Relaxed structures: AlP/In0.1875Al0.8125P on GaP(001)

Each layer is strained to the substrate's lattice, and an alloy is one quasirandom cell.

A superlattice of the two layers (Al44In4P48), relaxed in r2SCAN:
96
Lattice="7.6863 0 0 0 7.6863 0 0 0 33.393" pbc="T T T"
Al 0 0 0.634
Al 3.843 0 0.633
Al 0 3.843 0.643
Al 3.843 3.843 0.672
P 1.921 0 2.012
P 5.765 0 2.012
P 1.914 3.843 2.029
P 5.772 3.843 2.029
Al 1.919 1.918 3.395
Al 5.767 1.918 3.395
Al 1.919 5.768 3.395
Al 5.767 5.768 3.395
P 0 1.92 4.771
P 3.843 1.921 4.768
P 0 5.767 4.771
P 3.843 5.766 4.768
Al 0 0 6.144
Al 3.843 0 6.143
Al 0 3.843 6.144
Al 3.843 3.843 6.144
P 1.92 0 7.516
P 5.766 0 7.516
P 1.921 3.843 7.52
P 5.765 3.843 7.52
Al 1.92 1.918 8.893
Al 5.767 1.918 8.893
Al 1.92 5.768 8.893
Al 5.767 5.768 8.893
P 0 1.919 10.272
P 3.843 1.912 10.262
P 0 5.768 10.272
P 3.843 5.775 10.262
Al 0 3.843 11.643
Al 3.843 3.843 11.616
Al 0 0 11.654
Al 3.843 0 11.655
P 1.921 0 13.035
P 5.766 0 13.035
P 1.937 3.843 12.998
P 5.749 3.843 12.998
Al 1.934 1.938 14.392
Al 5.752 1.938 14.392
Al 1.934 5.748 14.392
Al 5.752 5.748 14.392
P 0 2.02 15.729
P 0 5.667 15.729
P 3.843 1.922 15.789
P 3.843 5.764 15.789
In 0 0 17.216
Al 3.843 0 17.168
Al 0 3.843 17.208
Al 3.843 3.843 17.169
P 1.946 3.843 18.576
P 5.741 3.843 18.576
P 2.046 0 18.663
P 5.64 0 18.663
Al 1.977 1.939 19.989
Al 5.709 1.939 19.989
Al 1.977 5.747 19.989
Al 5.709 5.747 19.989
P 0 1.923 21.241
P 0 5.763 21.241
P 3.843 1.932 21.456
P 3.843 5.754 21.456
In 0 0 22.839
Al 3.843 0 22.848
In 0 3.843 22.842
Al 3.843 3.843 22.843
P 2.02 0 24.338
P 5.666 0 24.338
P 2.032 3.843 24.319
P 5.654 3.843 24.319
Al 1.972 1.934 25.691
Al 5.714 1.934 25.691
Al 1.972 5.752 25.691
Al 5.714 5.752 25.691
P 0 2.017 26.977
P 0 5.669 26.977
P 3.843 1.919 27.139
P 3.843 5.767 27.139
In 0 0 28.47
Al 3.843 0 28.519
Al 0 3.843 28.458
Al 3.843 3.843 28.511
P 1.908 3.843 29.872
P 5.778 3.843 29.872
P 2.007 0 29.971
P 5.679 0 29.971
Al 1.931 1.944 31.289
Al 5.756 1.944 31.289
Al 1.931 5.742 31.289
Al 5.756 5.742 31.289
P 0 1.926 32.653
P 3.843 1.943 32.676
P 3.843 5.743 32.676
P 0 5.76 32.653
